Relaxed structures: Sn(100) on N-ended TaN(11−21) (ε-TaN structure)

The metal film is strained to fit the substrate, and the learned potential PET-MAD placed it. DFT then relaxed the substrate's upper half and the film's two nearest planes, with the rest of the film rigid.

The substrate's slab alone (45 N and 45 Ta atoms), relaxed in r2SCAN+rVV10:
90
Lattice="5.9465 0 0 2.5367 17.6581 0 0 0 30.9901" pbc="T T F"
N 3.052 0.586 5.503
Ta 0.936 1.137 5.503
N 5.776 2.947 5.5
Ta 5.533 5.121 5.502
N 3.898 6.472 5.503
Ta 1.782 7.023 5.503
N 6.622 8.833 5.5
Ta 6.379 11.007 5.502
N 4.743 12.358 5.503
Ta 2.627 12.909 5.503
N 7.468 14.719 5.5
Ta 7.224 16.893 5.502
N 1.604 5.009 5.946
N 2.45 10.895 5.946
N 3.295 16.781 5.946
Ta 4.017 2.227 6.273
Ta 4.863 8.114 6.273
Ta 5.708 13.999 6.273
Ta 0.992 3.452 7.27
Ta 3.235 5.393 7.268
Ta 1.837 9.338 7.27
Ta 4.081 11.279 7.268
Ta 2.683 15.224 7.27
Ta 4.927 17.165 7.268
N 1.209 1.311 7.514
N 5.324 4.874 7.514
N 2.055 7.197 7.514
N 6.169 10.76 7.514
N 2.901 13.083 7.514
N 7.015 16.646 7.514
N 3.093 3.297 7.776
N 3.938 9.183 7.776
N 4.784 15.069 7.776
Ta 5.368 0.669 8.24
Ta 6.213 6.555 8.24
Ta 7.059 12.441 8.24
Ta 2.4 1.805 9.216
Ta 4.664 3.767 9.216
Ta 3.246 7.691 9.216
Ta 5.51 9.653 9.216
Ta 4.091 13.577 9.216
Ta 6.356 15.539 9.216
N 0.802 3.241 9.424
N 3.47 5.553 9.424
N 1.648 9.127 9.424
N 4.315 11.439 9.424
N 2.493 15.014 9.424
N 5.161 17.325 9.424
N 4.484 1.687 9.768
N 5.33 7.573 9.768
N 6.176 13.459 9.768
Ta 1.689 4.901 10.215
Ta 2.535 10.788 10.215
Ta 3.382 16.672 10.213
Ta 3.845 0.14 11.137
Ta 6.113 2.102 11.135
Ta 4.686 6.027 11.139
Ta 6.958 7.989 11.134
Ta 5.536 11.911 11.137
Ta 7.805 13.875 11.133
N 4.856 3.915 11.336
N 5.703 9.8 11.337
N 6.549 15.687 11.336
N 2.232 1.571 11.391
N 3.074 7.455 11.386
N 3.921 13.338 11.389
N 5.899 0.072 11.766
N 6.738 5.963 11.771
N 7.587 11.849 11.774
Ta 3.091 3.231 12.18
Ta 3.931 9.119 12.16
Ta 4.782 15.001 12.167
Ta 1.644 0.191 13.05
Ta 6.047 4.237 13.122
Ta 2.48 6.079 13.054
Ta 6.899 10.116 13.133
Ta 3.336 11.96 13.053
Ta 7.746 16.003 13.127
N 4.506 5.846 13.297
N 5.36 11.718 13.296
N 6.21 17.609 13.296
Ta 5.021 1.414 13.611
N 2.088 4.219 13.571
Ta 5.864 7.304 13.618
N 2.946 10.104 13.564
Ta 6.713 13.185 13.61
N 3.793 15.991 13.562
N 4.923 3.18 14.269
N 5.834 9.054 14.315
N 6.655 14.942 14.295

The strained film alone (48 Sn atoms), relaxed in r2SCAN+rVV10:
48
Lattice="5.9465 0 0 2.5367 17.6581 0 0 0 30.9901" pbc="T T F"
Sn 2.864 6.908 15.572
Sn 2.764 12.751 15.646
Sn 3.058 1.02 15.714
Sn 2.995 3.992 16.381
Sn 2.861 9.807 16.42
Sn 6.038 0.939 16.514
Sn 5.846 6.889 16.458
Sn 5.748 12.824 16.48
Sn 2.929 15.602 16.6
Sn 5.891 15.812 16.627
Sn 5.977 3.911 16.684
Sn 5.846 9.857 16.666
Sn 2.462 6.94 18.548
Sn 2.296 12.738 18.627
Sn 2.576 1.125 18.678
Sn 2.091 4.041 19.341
Sn 1.969 9.821 19.366
Sn 7.618 15.639 19.419
Sn 4.638 15.87 19.399
Sn 5.526 0.984 19.508
Sn 5.059 3.946 19.504
Sn 5.408 6.925 19.471
Sn 4.934 9.897 19.499
Sn 5.236 12.874 19.484
Sn 0.669 1.013 22.402
Sn 3.642 1.013 22.402
Sn 1.339 3.956 22.402
Sn 4.313 3.956 22.402
Sn 3.496 6.899 22.402
Sn 6.47 6.899 22.402
Sn 4.167 9.842 22.402
Sn 7.14 9.842 22.402
Sn 3.351 12.785 22.402
Sn 6.324 12.785 22.402
Sn 4.021 15.728 22.402
Sn 6.995 15.728 22.402
Sn 2.899 1.012 25.336
Sn 5.872 1.012 25.336
Sn 2.083 3.956 25.336
Sn 5.056 3.956 25.336
Sn 2.753 6.899 25.336
Sn 5.726 6.899 25.336
Sn 1.937 9.842 25.336
Sn 4.91 9.842 25.336
Sn 2.608 12.785 25.336
Sn 5.581 12.785 25.336
Sn 4.765 15.728 25.336
Sn 7.738 15.728 25.336

The substrate's slab alone (45 N and 45 Ta atoms), relaxed in r2SCAN+rVV10:
90
Lattice="5.9465 0 0 2.5367 17.6581 0 0 0 30.9901" pbc="T T F"
N 3.052 0.586 5.503
Ta 0.936 1.137 5.503
N 5.776 2.947 5.5
Ta 5.533 5.121 5.502
N 3.898 6.472 5.503
Ta 1.782 7.023 5.503
N 6.622 8.833 5.5
Ta 6.379 11.007 5.502
N 4.743 12.358 5.503
Ta 2.627 12.909 5.503
N 7.468 14.719 5.5
Ta 7.224 16.893 5.502
N 1.604 5.009 5.946
N 2.45 10.895 5.946
N 3.295 16.781 5.946
Ta 4.017 2.227 6.273
Ta 4.863 8.114 6.273
Ta 5.708 13.999 6.273
Ta 0.992 3.452 7.27
Ta 3.235 5.393 7.268
Ta 1.837 9.338 7.27
Ta 4.081 11.279 7.268
Ta 2.683 15.224 7.27
Ta 4.927 17.165 7.268
N 1.209 1.311 7.514
N 5.324 4.874 7.514
N 2.055 7.197 7.514
N 6.169 10.76 7.514
N 2.901 13.083 7.514
N 7.015 16.646 7.514
N 3.093 3.297 7.776
N 3.938 9.183 7.776
N 4.784 15.069 7.776
Ta 5.368 0.669 8.24
Ta 6.213 6.555 8.24
Ta 7.059 12.441 8.24
Ta 2.4 1.805 9.216
Ta 4.664 3.767 9.216
Ta 3.246 7.691 9.216
Ta 5.51 9.653 9.216
Ta 4.091 13.577 9.216
Ta 6.356 15.539 9.216
N 0.802 3.241 9.424
N 3.47 5.553 9.424
N 1.648 9.127 9.424
N 4.315 11.439 9.424
N 2.493 15.014 9.424
N 5.161 17.325 9.424
N 4.484 1.687 9.768
N 5.33 7.573 9.768
N 6.176 13.459 9.768
Ta 1.689 4.901 10.219
Ta 2.535 10.787 10.219
Ta 3.38 16.673 10.219
Ta 3.844 0.139 11.139
Ta 6.112 2.103 11.136
Ta 4.69 6.025 11.139
Ta 6.958 7.989 11.136
Ta 5.536 11.911 11.139
Ta 7.803 13.875 11.136
N 4.857 3.914 11.34
N 5.702 9.8 11.34
N 6.548 15.686 11.34
N 2.229 1.566 11.389
N 3.075 7.452 11.389
N 3.92 13.338 11.389
N 5.895 0.076 11.773
N 6.74 5.962 11.773
N 7.586 11.848 11.773
Ta 3.085 3.232 12.163
Ta 3.931 9.118 12.163
Ta 4.777 15.004 12.163
Ta 1.642 0.186 13.055
Ta 6.051 4.229 13.136
Ta 2.488 6.072 13.055
Ta 6.896 10.116 13.136
Ta 3.333 11.958 13.055
Ta 7.742 16.002 13.136
N 4.514 5.835 13.3
N 5.359 11.721 13.3
N 6.205 17.607 13.3
Ta 5.025 1.413 13.618
N 2.099 4.214 13.563
Ta 5.87 7.299 13.618
N 2.944 10.1 13.563
Ta 6.716 13.185 13.618
N 3.79 15.986 13.563
N 4.997 3.161 14.319
N 5.842 9.047 14.319
N 6.688 14.933 14.319

The strained film alone (48 Sn atoms), relaxed in r2SCAN+rVV10:
48
Lattice="5.9465 0 0 2.5367 17.6581 0 0 0 30.9901" pbc="T T F"
Sn 0.371 1.402 16.357
Sn 3.344 1.402 16.357
Sn 3.366 4.347 16.377
Sn 6.339 4.347 16.377
Sn 3.199 7.288 16.357
Sn 6.172 7.288 16.357
Sn 3.22 10.233 16.377
Sn 6.193 10.233 16.377
Sn 3.053 13.174 16.357
Sn 6.026 13.174 16.357
Sn 3.075 16.119 16.377
Sn 6.048 16.119 16.377
Sn 2.196 1.407 19.159
Sn 5.169 1.407 19.159
Sn 1.647 4.345 19.162
Sn 4.621 4.345 19.162
Sn 2.051 7.293 19.159
Sn 5.024 7.293 19.159
Sn 1.502 10.231 19.162
Sn 4.475 10.231 19.162
Sn 1.905 13.179 19.159
Sn 4.879 13.179 19.159
Sn 4.33 16.117 19.162
Sn 7.303 16.117 19.162
Sn 3.055 1.402 22.171
Sn 6.029 1.402 22.171
Sn 0.753 4.345 22.171
Sn 3.726 4.345 22.171
Sn 2.91 7.288 22.171
Sn 5.883 7.288 22.171
Sn 3.581 10.231 22.171
Sn 6.554 10.231 22.171
Sn 2.764 13.175 22.171
Sn 5.738 13.175 22.171
Sn 3.435 16.117 22.171
Sn 6.408 16.117 22.171
Sn 2.312 1.402 25.104
Sn 5.285 1.402 25.104
Sn 1.496 4.345 25.104
Sn 4.469 4.345 25.104
Sn 2.167 7.288 25.104
Sn 5.14 7.288 25.104
Sn 4.324 10.231 25.104
Sn 7.297 10.231 25.104
Sn 2.021 13.174 25.104
Sn 4.994 13.174 25.104
Sn 4.178 16.117 25.104
Sn 7.152 16.117 25.104
